Relaxed structures: R-3m Bi2Se3(0001) on R3c Ag3AsSe3(11-20)

8 cells of Bi2Se3(0001) on 2 of Ag3AsSe3(11-20), with [10-10] along [1-10-1]; the film is strained by −0.2% and −4.4% in the plane and +2.5% along its normal. The learned potential PET-MAD placed the film on the substrate, for up to three pairs of terminations. DFT then relaxed up to 6 Å on each side of the interface, with the rest of the substrate held and the rest of the film rigid, and the same atoms of each slab alone.

The interface (48 Ag, 16 As, 48 Bi and 120 Se atoms), relaxed in r2SCAN+rVV10:
232
Lattice="7.1638 0 0 -0.1674 15.8674 0 0 0 64.8" pbc="T T F"
Se 2.589 0.184 6.851
Se 6.087 8.117 6.851
Se 4.014 4.01 7.424
Se 0.349 11.944 7.424
Ag 4.041 6.663 7.541
Ag 0.375 14.596 7.541
Ag 0.713 1.502 7.856
Ag 4.211 9.436 7.856
Se 1.609 6.748 8.78
Se 5.107 14.681 8.78
As 3.807 0.775 8.85
Ag 1.893 3.821 8.917
As 0.142 8.708 8.85
Ag 5.391 11.754 8.917
As 5.469 4.712 9.17
As 1.803 12.645 9.17
Se 6.845 2.76 9.744
Se 3.179 10.694 9.744
Ag 3.541 7.654 10.285
Ag -0.125 15.587 10.285
Se 2.557 0.07 10.867
Se 6.056 8.004 10.867
Se 3.93 4.34 11.016
Se 0.265 12.274 11.016
Ag 1.257 5.85 11.207
Ag 4.755 13.783 11.207
Ag 1.863 2.37 11.813
Ag 5.361 10.304 11.813
Ag 5.138 2.389 12.328
Ag 1.472 10.323 12.328
Ag 5.187 5.526 12.849
Ag 1.522 13.46 12.849
Se 6.269 0.176 12.918
Se 2.604 8.11 12.918
Se 0.558 4.274 13.105
Se 4.056 12.207 13.105
Ag 0.161 7.743 13.645
Ag 3.659 15.676 13.645
Se 3.593 2.936 14.646
Se -0.073 10.869 14.646
As 0.408 0.924 14.833
As 2.157 4.891 14.833
As 3.906 8.858 14.833
As 5.655 12.825 14.833
Se 5.342 6.902 15.02
Se 1.676 14.836 15.02
Ag 5.575 3.776 16.02
Ag 1.91 11.71 16.02
Se 5.973 0.307 16.56
Se 2.307 8.24 16.56
Se 0.855 4.143 16.747
Se 4.353 12.076 16.747
Ag 3.438 1.56 16.817
Ag 6.936 9.493 16.817
Ag 6.887 6.356 17.338
Ag 3.222 14.29 17.338
Ag 3.305 6.356 18.005
Ag 6.804 14.29 18.005
Ag 7.02 1.56 18.525
Ag 3.355 9.493 18.525
Se 4.437 4.143 18.595
Se 0.771 12.076 18.595
Se 2.391 0.307 18.782
Se 5.889 8.24 18.782
Ag 1.994 3.776 19.322
Ag 5.492 11.71 19.322
Se 1.76 6.902 20.323
Se 5.258 14.836 20.323
As 3.99 0.924 20.509
As 5.739 4.891 20.509
As 0.324 8.858 20.509
As 2.073 12.825 20.509
Se 0.011 2.936 20.697
Se 3.509 10.869 20.697
Ag 3.743 7.743 21.697
Ag 0.077 15.676 21.697
Se 4.14 4.274 22.237
Se 0.474 12.207 22.237
Se 2.688 0.176 22.424
Se 6.186 8.11 22.424
Ag 1.605 5.526 22.494
Ag 5.104 13.46 22.494
Ag 1.556 2.389 23.015
Ag 5.054 10.323 23.015
Ag 1.314 10.44 23.95
Ag 5.043 2.517 23.962
Ag 5.199 5.58 24.167
Ag 1.461 13.502 24.221
Se 6.253 0.228 24.287
Se 2.499 8.139 24.275
Se 0.565 4.281 24.43
Se 4.095 12.196 24.44
Ag 3.63 15.544 24.855
Ag 0.044 7.693 24.991
As 0.42 0.981 26.18
Se 3.424 2.825 26.154
As 2.132 4.895 26.198
As 3.743 8.851 26.23
Se 6.985 10.665 26.222
As 5.719 12.739 26.177
Se 5.19 6.873 26.41
Se 1.678 14.837 26.44
Ag 5.697 3.78 26.808
Ag 2.084 11.737 26.778
Ag 4.069 14.957 27.622
Ag 0.187 7.03 27.854
Se 0.692 4.369 28.024
Se 4.253 12.311 28.014
Se 2.517 8.083 28.139
Se 6.378 0.435 28.172
Ag 4.226 1.883 28.432
Ag 0.743 9.934 28.599
Se 3.32 1.156 30.84
Se 3.291 5.139 30.837
Se 6.852 7.122 30.814
Se 6.846 11.036 30.829
Se 6.83 3.106 30.885
Se 3.285 9.149 30.964
Se 3.142 13.065 30.956
Se 6.758 14.96 30.955
Bi 0.918 5.117 32.42
Bi 0.907 1.157 32.502
Bi 4.492 3.173 32.481
Bi 4.489 7.108 32.493
Bi 0.881 9.086 32.484
Bi 0.842 13.039 32.549
Bi 4.394 15.036 32.517
Bi 4.434 11.082 32.55
Se 5.782 1.186 34.458
Se 2.152 3.163 34.461
Se 5.745 5.134 34.458
Se 2.149 7.105 34.461
Se 5.71 9.112 34.472
Se 2.128 11.059 34.481
Se 5.632 13.112 34.527
Se 2.027 15.049 34.475
Bi 3.439 1.188 36.446
Bi 7 3.171 36.446
Bi 3.398 5.155 36.446
Bi 6.958 7.138 36.446
Bi 3.356 9.122 36.446
Bi 6.917 11.105 36.446
Bi 3.314 13.089 36.446
Bi 6.875 15.072 36.446
Se 1.077 1.196 38.051
Se 4.638 3.179 38.051
Se 1.035 5.162 38.051
Se 4.596 7.146 38.051
Se 0.994 9.129 38.051
Se 4.555 11.113 38.051
Se 0.952 13.096 38.051
Se 4.513 15.079 38.051
Se 5.774 1.173 40.857
Se 2.171 3.157 40.857
Se 5.732 5.14 40.857
Se 2.13 7.124 40.857
Se 5.691 9.107 40.857
Se 2.088 11.091 40.857
Se 5.649 13.074 40.857
Se 2.046 15.057 40.857
Bi 3.411 1.182 42.462
Bi 6.972 3.165 42.462
Bi 3.369 5.149 42.462
Bi 6.93 7.132 42.462
Bi 3.327 9.115 42.462
Bi 6.888 11.099 42.462
Bi 3.285 13.082 42.462
Bi 6.846 15.066 42.462
Se 1.037 1.186 44.442
Se 4.598 3.17 44.442
Se 0.995 5.153 44.442
Se 4.556 7.137 44.442
Se 0.954 9.12 44.442
Se 4.515 11.103 44.442
Se 0.912 13.087 44.442
Se 4.473 15.07 44.442
Bi 5.827 1.188 46.422
Bi 2.224 3.171 46.422
Bi 5.785 5.155 46.422
Bi 2.183 7.138 46.422
Bi 5.744 9.122 46.422
Bi 2.141 11.105 46.422
Bi 5.702 13.089 46.422
Bi 2.099 15.072 46.422
Se 3.465 1.196 48.028
Se 7.026 3.179 48.028
Se 3.423 5.162 48.028
Se 6.984 7.146 48.028
Se 3.381 9.129 48.028
Se 6.942 11.113 48.028
Se 3.34 13.096 48.028
Se 6.901 15.079 48.028
Se 0.998 1.173 50.833
Se 4.559 3.157 50.833
Se 0.956 5.14 50.833
Se 4.518 7.124 50.833
Se 0.915 9.107 50.833
Se 4.476 11.091 50.833
Se 0.873 13.074 50.833
Se 4.434 15.057 50.833
Bi 5.799 1.182 52.438
Bi 2.196 3.165 52.438
Bi 5.757 5.149 52.438
Bi 2.154 7.132 52.438
Bi 5.715 9.115 52.438
Bi 2.112 11.099 52.438
Bi 5.673 13.082 52.438
Bi 2.07 15.066 52.438
Se 3.45 1.191 54.396
Se 7.011 3.175 54.396
Se 3.408 5.158 54.396
Se 6.969 7.142 54.396
Se 3.366 9.125 54.396
Se 6.927 11.108 54.396
Se 3.325 13.092 54.396
Se 6.886 15.075 54.396
Bi 1.108 1.2 56.369
Bi 4.669 3.183 56.369
Bi 1.066 5.166 56.369
Bi 4.627 7.15 56.369
Bi 1.025 9.133 56.369
Bi 4.585 11.117 56.369
Bi 0.983 13.1 56.369
Bi 4.544 15.084 56.369
Se 5.908 1.207 57.959
Se 2.306 3.19 57.959
Se 5.867 5.174 57.959
Se 2.264 7.157 57.959
Se 5.825 9.14 57.959
Se 2.222 11.124 57.959
Se 5.783 13.107 57.959
Se 2.18 15.091 57.959

The strained slab of R-3m Bi2Se3(0001) alone (48 Bi and 72 Se atoms), relaxed in r2SCAN+rVV10:
120
Lattice="7.1638 0 0 -0.1674 15.8674 0 0 0 40.32" pbc="T T F"
Se 3.317 1.153 6.642
Se 6.878 3.134 6.643
Se 3.273 5.119 6.642
Se 6.836 7.102 6.643
Se 3.234 9.084 6.641
Se 6.793 11.069 6.641
Se 3.189 13.051 6.641
Se 6.753 15.036 6.643
Bi 0.955 1.159 8.232
Bi 4.513 3.144 8.231
Bi 0.911 5.125 8.232
Bi 4.472 7.108 8.231
Bi 0.871 9.093 8.231
Bi 4.429 11.076 8.231
Bi 0.828 13.059 8.232
Bi 4.388 15.041 8.23
Se 5.775 1.167 10.205
Se 2.174 3.15 10.207
Se 5.734 5.134 10.207
Se 2.13 7.117 10.206
Se 5.691 9.101 10.204
Se 2.089 11.083 10.207
Se 5.651 13.067 10.206
Se 2.048 15.051 10.206
Bi 3.43 1.179 12.166
Bi 6.991 3.162 12.166
Bi 3.388 5.145 12.166
Bi 6.949 7.129 12.166
Bi 3.346 9.112 12.166
Bi 6.907 11.096 12.166
Bi 3.304 13.079 12.166
Bi 6.865 15.063 12.166
Se 1.068 1.186 13.771
Se 4.629 3.17 13.771
Se 1.026 5.153 13.771
Se 4.587 7.136 13.771
Se 0.984 9.12 13.771
Se 4.545 11.103 13.771
Se 0.942 13.087 13.771
Se 4.503 15.07 13.771
Se 5.765 1.164 16.577
Se 2.162 3.147 16.577
Se 5.723 5.131 16.577
Se 2.12 7.114 16.577
Se 5.681 9.098 16.577
Se 2.078 11.081 16.577
Se 5.639 13.064 16.577
Se 2.036 15.048 16.577
Bi 3.401 1.172 18.182
Bi 6.962 3.156 18.182
Bi 3.36 5.139 18.182
Bi 6.92 7.122 18.182
Bi 3.318 9.106 18.182
Bi 6.879 11.089 18.182
Bi 3.276 13.073 18.182
Bi 6.837 15.056 18.182
Se 1.028 1.177 20.162
Se 4.589 3.16 20.162
Se 0.986 5.144 20.162
Se 4.547 7.127 20.162
Se 0.944 9.111 20.162
Se 4.505 11.094 20.162
Se 0.902 13.077 20.162
Se 4.463 15.061 20.162
Bi 5.818 1.179 22.142
Bi 2.215 3.162 22.142
Bi 5.776 5.145 22.142
Bi 2.173 7.129 22.142
Bi 5.734 9.112 22.142
Bi 2.131 11.096 22.142
Bi 5.692 13.079 22.142
Bi 2.089 15.063 22.142
Se 3.456 1.186 23.748
Se 7.017 3.17 23.748
Se 3.414 5.153 23.748
Se 6.975 7.136 23.748
Se 3.372 9.12 23.748
Se 6.933 11.103 23.748
Se 3.33 13.087 23.748
Se 6.891 15.07 23.748
Se 0.989 1.164 26.553
Se 4.55 3.147 26.553
Se 0.947 5.131 26.553
Se 4.508 7.114 26.553
Se 0.905 9.098 26.553
Se 4.466 11.081 26.553
Se 0.863 13.064 26.553
Se 4.424 15.048 26.553
Bi 5.789 1.172 28.159
Bi 2.186 3.156 28.159
Bi 5.747 5.139 28.159
Bi 2.145 7.122 28.159
Bi 5.706 9.106 28.159
Bi 2.103 11.089 28.159
Bi 5.664 13.073 28.159
Bi 2.061 15.056 28.159
Se 3.441 1.182 30.116
Se 7.002 3.165 30.116
Se 3.399 5.149 30.116
Se 6.96 7.132 30.116
Se 3.357 9.116 30.116
Se 6.918 11.099 30.116
Se 3.315 13.082 30.116
Se 6.876 15.066 30.116
Bi 1.099 1.19 32.089
Bi 4.66 3.174 32.089
Bi 1.057 5.157 32.089
Bi 4.618 7.141 32.089
Bi 1.015 9.124 32.089
Bi 4.576 11.107 32.089
Bi 0.973 13.091 32.089
Bi 4.534 15.074 32.089
Se 5.899 1.197 33.679
Se 2.296 3.181 33.679
Se 5.857 5.164 33.679
Se 2.254 7.148 33.679
Se 5.815 9.131 33.679
Se 2.212 11.114 33.679
Se 5.773 13.098 33.679
Se 2.171 15.081 33.679
